Relaxed structures: Cr3N

One point defect at a time was put into Cr3N: Cr-on-N antisite; Cr vacancy; He interstitial. The perfect cell has 24 atoms. Its lattice was held, and the atoms relaxed.

Cr3N (P312), relaxed in r2SCAN:
{"group": "P312", "cell": {"a": 4.633, "c": 4.304}, "sites": [["Cr", "6l", 0.0002, 0.3226, 0.7499], ["N", "1c", "1/3", "2/3", 0], ["N", "1f", "2/3", "1/3", 0.5]]}

Cr3N (P312), relaxed in PBEsol:
{"group": "P312", "cell": {"a": 4.613, "c": 4.289}, "sites": [["Cr", "6l", 0.0001, 0.3243, 0.2499], ["N", "1d", "1/3", "2/3", 0.5], ["N", "1e", "2/3", "1/3", 0]]}

A neutral Cr-on-N antisite in Cr3N (P312), 24-atom cell, relaxed in r2SCAN:
{"group": "R32", "cell": {"a": 8.025, "c": 12.913}, "sites": [["Cr", "3b", 0, 0, 0.5], ["Cr", "18f", 0.0766, 0.574, 0.2649], ["Cr", "18f", 0.1045, 0.5472, 0.9192], ["Cr", "18f", 0.1047, 0.5521, 0.57], ["N", "6c", 0, 0, 0.1739], ["N", "9d", 0, 0.3214, 0]]}

A neutral Cr-on-N antisite in Cr3N (P312), 24-atom cell, relaxed in PBEsol:
{"group": "R32", "cell": {"a": 7.99, "c": 12.867}, "sites": [["Cr", "3b", 0, 0, 0.5], ["Cr", "18f", 0.0777, 0.5724, 0.2646], ["Cr", "18f", 0.1047, 0.5476, 0.9185], ["Cr", "18f", 0.106, 0.5525, 0.5713], ["N", "6c", 0, 0, 0.1736], ["N", "9d", 0, 0.3228, 0]]}

A neutral Cr vacancy in Cr3N (P312), 24-atom cell, relaxed in r2SCAN:
23
Lattice="4.6333 0 4.3043 -2.3166 4.0125 4.3043 -2.3166 -4.0125 4.3043" pbc="T T T"
Cr -0.696 -1.278 4.266
Cr -0.724 1.322 4.304
Cr 1.481 -0.031 4.352
N -0.023 2.742 5.334
N -2.266 -1.378 5.363
N 2.317 -1.404 5.427
Cr -1.502 0.06 6.381
Cr -1.582 2.747 6.388
Cr 0.737 -1.277 6.485
Cr 3.151 -0.021 6.469
Cr 0.73 1.305 6.457
Cr -1.639 -2.652 6.62
N -2.283 1.324 7.534
N 2.35 1.396 7.511
N -0.009 -2.676 7.564
Cr 1.571 -0.016 8.543
Cr -0.697 1.284 8.537
Cr 1.564 -2.734 8.599
Cr 1.508 2.693 8.593
Cr -0.71 -1.296 8.706
Cr 0.687 -1.298 10.593
Cr -1.565 -0.053 10.83
Cr 0.731 1.242 10.859

A neutral Cr vacancy in Cr3N (P312), 24-atom cell, relaxed in PBEsol:
23
Lattice="4.613 0 4.2889 -2.3065 3.995 4.2889 -2.3065 -3.995 4.2889" pbc="T T T"
Cr -0.712 -1.3 4.268
Cr 1.49 -0.025 4.316
Cr -0.727 1.314 4.296
N -0.025 2.737 5.305
N -2.273 -1.351 5.35
N 2.313 -1.375 5.402
Cr 0.735 -1.296 6.437
Cr 3.137 -0.004 6.436
Cr -1.504 0.055 6.378
Cr 0.738 1.309 6.428
Cr -1.547 2.706 6.401
Cr -1.623 -2.645 6.565
N -0.01 -2.673 7.514
N -2.285 1.296 7.533
N 2.335 1.373 7.489
Cr 1.549 -0.002 8.535
Cr -0.706 1.295 8.526
Cr 1.528 -2.695 8.586
Cr -0.722 -1.308 8.644
Cr 1.507 2.671 8.564
Cr 0.698 -1.297 10.595
Cr -1.535 -0.049 10.767
Cr 0.756 1.264 10.789

A neutral He interstitial in Cr3N (P312), 24-atom cell, relaxed in r2SCAN:
{"group": "R32", "cell": {"a": 8.025, "c": 12.913}, "sites": [["Cr", "18f", 0.0865, 0.5467, 0.0636], ["Cr", "18f", 0.1005, 0.8771, 0.0868], ["Cr", "18f", 0.1087, 0.5569, 0.4237], ["He", "3b", 0, 0, 0.5], ["N", "3a", 0, 0, 0], ["N", "6c", 0, 0, 0.3319], ["N", "9e", 0, 0.3199, 0.5]]}

A neutral He interstitial in Cr3N (P312), 24-atom cell, relaxed in PBEsol:
{"group": "R32", "cell": {"a": 7.99, "c": 12.867}, "sites": [["Cr", "18f", 0.0875, 0.5471, 0.0654], ["Cr", "18f", 0.1036, 0.8801, 0.0861], ["Cr", "18f", 0.109, 0.5571, 0.4223], ["He", "3b", 0, 0, 0.5], ["N", "3a", 0, 0, 0], ["N", "6c", 0, 0, 0.3325], ["N", "9e", 0, 0.3223, 0.5]]}
